Relaxed structures: Si0.8125Ge0.1875/Si0.59375Ge0.3125Sn0.09375 on Si0.75Ge0.25(001)

Each layer is strained to the substrate's lattice, and an alloy is one quasirandom cell.

Bulk Si0.59375Ge0.3125Sn0.09375, strained in its (001) plane (10 Ge, 19 Si and 3 Sn atoms), relaxed in r2SCAN+rVV10:
32
Lattice="7.7584 0 0 0 7.7584 0 0 0 11.3674" pbc="T T T"
Si 3.888 3.885 0.702
Si 7.753 3.773 0.776
Sn 3.872 7.743 0.797
Si 0.005 0.108 0.863
Ge 1.951 3.885 2.142
Ge 5.81 3.858 2.17
Si 5.921 0.022 2.285
Si 1.835 7.75 2.255
Ge 1.939 1.915 3.608
Si 5.823 1.933 3.628
Si 1.892 5.839 3.562
Si 5.866 5.826 3.583
Ge 3.865 5.854 4.941
Si 3.893 1.914 4.965
Si 7.746 1.93 4.989
Si 0.014 5.828 4.968
Si 0.082 3.882 6.248
Si 3.805 3.845 6.255
Si 3.885 0.046 6.39
Si 7.751 7.755 6.383
Si 1.945 0.023 7.736
Ge 1.931 3.845 7.702
Sn 5.834 3.878 7.746
Si 5.81 0.008 7.772
Ge 1.994 5.826 9.086
Ge 1.888 1.921 9.211
Si 5.749 5.927 9.177
Ge 5.875 1.841 9.3
Ge 3.863 2.014 10.621
Ge 3.884 5.739 10.58
Si 0.018 1.909 10.74
Sn 7.749 5.851 10.697

A superlattice of the two layers (23 Ge, 69 Si and 4 Sn atoms), relaxed in r2SCAN:
96
Lattice="7.7584 0 0 0 7.7584 0 0 0 33.4124" pbc="T T T"
Si 0.026 7.752 0.633
Si 3.854 0.007 0.659
Si 3.907 3.879 0.662
Si 7.731 3.889 0.69
Si 1.936 0 2.032
Ge 1.947 3.881 2.048
Si 5.811 3.911 2.038
Ge 5.823 7.729 2.013
Si 1.941 1.914 3.422
Ge 5.816 1.961 3.423
Si 1.943 5.846 3.42
Si 5.815 5.801 3.423
Si 0.025 1.94 4.79
Si 3.853 1.936 4.798
Si 3.881 5.823 4.773
Si 7.756 5.82 4.762
Si 0.004 3.887 6.124
Si 3.875 3.887 6.136
Si 3.882 7.752 6.136
Si 7.755 7.751 6.123
Si 5.823 0 7.484
Si 1.933 3.908 7.474
Si 5.825 3.88 7.49
Si 1.935 7.731 7.468
Ge 1.918 1.939 8.838
Si 5.839 1.932 8.84
Si 1.918 5.82 8.837
Si 5.838 5.827 8.839
Si 7.734 1.927 10.229
Si 0.002 5.831 10.203
Ge 3.874 5.82 10.226
Ge 3.905 1.939 10.255
Si 7.734 3.886 11.532
Si 3.898 3.888 11.634
Si 0.022 7.752 11.59
Si 3.853 7.751 11.638
Si 5.857 3.907 12.933
Si 1.927 -0.001 12.999
Ge 1.895 3.878 12.958
Ge 5.826 7.729 12.983
Si 1.911 1.935 14.364
Ge 5.848 1.99 14.358
Si 1.911 5.822 14.361
Si 5.849 5.768 14.353
Si 3.886 5.701 15.638
Si 3.856 2.051 15.673
Si 0.022 1.939 15.784
Si 7.752 5.815 15.759
Si 0.006 3.883 17.117
Si 3.871 3.888 17.108
Sn 3.901 7.744 17.129
Si 7.741 7.749 17.136
Ge 1.934 3.908 18.527
Ge 5.823 3.879 18.528
Si 1.823 7.724 18.555
Si 5.94 7.756 18.629
Ge 1.912 1.893 19.929
Si 1.897 5.856 19.932
Si 5.846 1.928 19.956
Si 5.861 5.828 19.957
Si 3.891 1.903 21.279
Si 7.746 1.922 21.346
Si 0.014 5.834 21.332
Ge 3.865 5.857 21.313
Si 3.806 3.829 22.598
Si 0.083 3.879 22.605
Si 3.887 0.056 22.743
Si 7.75 7.756 22.747
Si 1.948 0.026 24.093
Si 5.808 0.012 24.132
Ge 1.936 3.839 24.057
Sn 5.832 3.872 24.108
Ge 1.998 5.826 25.443
Si 5.748 5.932 25.54
Ge 1.89 1.917 25.573
Ge 5.875 1.833 25.67
Ge 3.882 5.751 26.948
Ge 3.86 2.005 26.992
Si 0.023 1.901 27.106
Sn 7.753 5.859 27.064
Si 3.892 3.886 28.424
Si 7.75 3.77 28.497
Si 0.022 0.113 28.618
Sn 3.855 7.745 28.56
Ge 1.951 3.885 29.851
Ge 5.81 3.855 29.895
Si 5.925 0.028 30.025
Si 1.831 0.003 30.056
Si 1.885 5.798 31.309
Si 5.873 5.822 31.304
Si 5.82 1.941 31.372
Ge 1.943 1.969 31.382
Si 3.909 1.944 32.743
Si 7.733 1.973 32.747
Si 0.001 5.787 32.713
Ge 3.877 5.821 32.655
